Relaxed structures: Fm-3m Ag(100) on F-43m CdSe(100)

9 cells of Ag(100) on 4 of CdSe(100), with [01-1] along [01-1]; the film is strained by −0.2% and −0.2% in the plane and +0.2% along its normal. The learned potential PET-MAD placed the film on the substrate, for up to three pairs of terminations. DFT then relaxed up to 6 Å on each side of the interface, with the rest of the substrate held and the rest of the film rigid, and the same atoms of each slab alone.

The strained slab of Fm-3m Ag(100) alone (Ag54), relaxed in r2SCAN+rVV10:
54
Lattice="0 8.6421 0 -8.6421 0 0 0 0 24" pbc="T T F"
Ag -7.899 2.095 6.92
Ag -5.019 2.095 6.92
Ag -2.138 2.095 6.92
Ag -7.899 4.976 6.92
Ag -5.019 4.976 6.92
Ag -2.138 4.976 6.92
Ag -7.899 7.856 6.92
Ag -5.019 7.856 6.92
Ag -2.138 7.856 6.92
Ag -6.459 0.654 8.912
Ag -3.578 0.654 8.912
Ag -0.697 0.654 8.912
Ag -6.459 3.535 8.912
Ag -3.578 3.535 8.912
Ag -0.697 3.535 8.912
Ag -6.459 6.416 8.912
Ag -3.578 6.416 8.912
Ag -0.697 6.416 8.912
Ag -7.899 2.095 10.952
Ag -5.018 2.095 10.952
Ag -2.137 2.095 10.952
Ag -7.899 4.975 10.952
Ag -5.018 4.975 10.952
Ag -2.137 4.975 10.952
Ag -7.899 7.856 10.952
Ag -5.018 7.856 10.952
Ag -2.137 7.856 10.952
Ag -6.458 0.654 13.02
Ag -3.577 0.654 13.02
Ag -0.696 0.654 13.02
Ag -6.458 3.535 13.02
Ag -3.577 3.535 13.02
Ag -0.696 3.535 13.02
Ag -6.458 6.416 13.02
Ag -3.577 6.416 13.02
Ag -0.696 6.416 13.02
Ag -7.9 2.093 15.072
Ag -5.019 2.093 15.072
Ag -2.139 2.093 15.072
Ag -7.9 4.974 15.072
Ag -5.019 4.974 15.072
Ag -2.139 4.974 15.072
Ag -7.9 7.854 15.072
Ag -5.019 7.854 15.072
Ag -2.139 7.854 15.072
Ag -6.461 0.654 17.087
Ag -3.58 0.654 17.087
Ag -0.699 0.654 17.087
Ag -6.461 3.535 17.087
Ag -3.58 3.535 17.087
Ag -0.699 3.535 17.087
Ag -6.461 6.416 17.087
Ag -3.58 6.416 17.087
Ag -0.699 6.416 17.087

The interface (Ag54Cd32Se32), relaxed in r2SCAN+rVV10:
118
Lattice="0 8.6421 0 -8.6421 0 0 0 0 50.4" pbc="T T F"
Se -6.499 4.314 7.298
Se -2.178 8.635 7.298
Cd -2.158 1.644 9.171
Cd -6.486 2.676 9.182
Cd -6.479 5.965 9.171
Cd -2.165 6.997 9.182
Se -4.322 2.162 10.628
Se -0.007 2.163 10.635
Se -4.329 6.485 10.635
Se -0.001 6.483 10.628
Cd -8.619 0.001 12.175
Cd -4.342 0.005 12.178
Cd -4.298 4.322 12.175
Cd -0.021 4.327 12.178
Se -6.482 0 13.696
Se -2.16 0 13.696
Se -6.482 4.321 13.696
Se -2.16 4.321 13.696
Cd -6.482 2.16 15.224
Cd -2.16 2.16 15.224
Cd -6.482 6.482 15.224
Cd -2.16 6.482 15.224
Se -4.321 2.16 16.752
Se 0 2.16 16.752
Se -4.321 6.482 16.752
Se 0 6.482 16.752
Cd -4.321 0 18.279
Cd 0 0 18.279
Cd -4.321 4.321 18.279
Cd 0 4.321 18.279
Se -6.482 0 19.807
Se -2.16 0 19.807
Se -6.482 4.321 19.807
Se -2.16 4.321 19.807
Cd -6.482 2.16 21.335
Cd -2.16 2.16 21.335
Cd -6.482 6.482 21.335
Cd -2.16 6.482 21.335
Se -4.321 2.16 22.863
Se 0 2.16 22.863
Se -4.321 6.482 22.863
Se 0 6.482 22.863
Cd -4.321 0 24.39
Cd 0 0 24.39
Cd -4.321 4.321 24.39
Cd 0 4.321 24.39
Se -6.482 0 25.918
Se -2.16 0 25.918
Se -6.482 4.321 25.918
Se -2.16 4.321 25.918
Cd -2.172 6.443 27.418
Cd -6.452 6.519 27.421
Cd -6.441 2.122 27.461
Cd -2.195 2.201 27.465
Se -8.634 6.476 28.914
Se -4.311 6.463 28.939
Se -4.319 2.147 29.041
Se -8.636 2.173 28.953
Cd -5.224 4.326 30.426
Cd -3.393 8.606 30.412
Cd -0.365 8.624 30.442
Cd -8.24 4.35 30.472
Se -2.423 4.735 31.234
Se -6.196 8.155 31.224
Ag -1.732 0.575 32.784
Ag -6.88 3.615 32.788
Ag -7.516 0.87 32.945
Ag -1.102 3.327 32.938
Ag -7.168 6.388 32.892
Ag -4.272 6.421 32.866
Ag -1.377 6.442 32.917
Ag -4.527 0.695 32.962
Ag -4.079 3.495 32.958
Ag -8.53 4.973 34.926
Ag -0.043 7.859 34.932
Ag -2.843 2.044 34.967
Ag -5.758 2.144 34.967
Ag -5.656 4.994 34.955
Ag -2.771 4.97 34.975
Ag -2.921 7.838 34.961
Ag -5.809 7.853 34.972
Ag -8.623 2.099 35.061
Ag -7.182 0.642 37.004
Ag -1.436 0.635 37.031
Ag -4.321 0.651 37.007
Ag -4.269 3.535 37.008
Ag -1.405 3.546 37.008
Ag -7.152 3.554 37.031
Ag -7.175 6.416 37.003
Ag -4.29 6.413 37.004
Ag -1.405 6.412 37.002
Ag -8.614 2.094 39.059
Ag -5.733 2.094 39.059
Ag -2.852 2.094 39.059
Ag -8.614 4.974 39.059
Ag -5.733 4.974 39.059
Ag -2.852 4.974 39.059
Ag -8.614 7.855 39.059
Ag -5.733 7.855 39.059
Ag -2.852 7.855 39.059
Ag -7.176 0.651 41.111
Ag -4.295 0.651 41.111
Ag -1.414 0.651 41.111
Ag -7.176 3.532 41.111
Ag -4.295 3.532 41.111
Ag -1.414 3.532 41.111
Ag -7.176 6.413 41.111
Ag -4.295 6.413 41.111
Ag -1.414 6.413 41.111
Ag -8.617 2.094 43.125
Ag -5.736 2.094 43.125
Ag -2.855 2.094 43.125
Ag -8.617 4.974 43.125
Ag -5.736 4.974 43.125
Ag -2.855 4.974 43.125
Ag -8.617 7.855 43.125
Ag -5.736 7.855 43.125
Ag -2.855 7.855 43.125
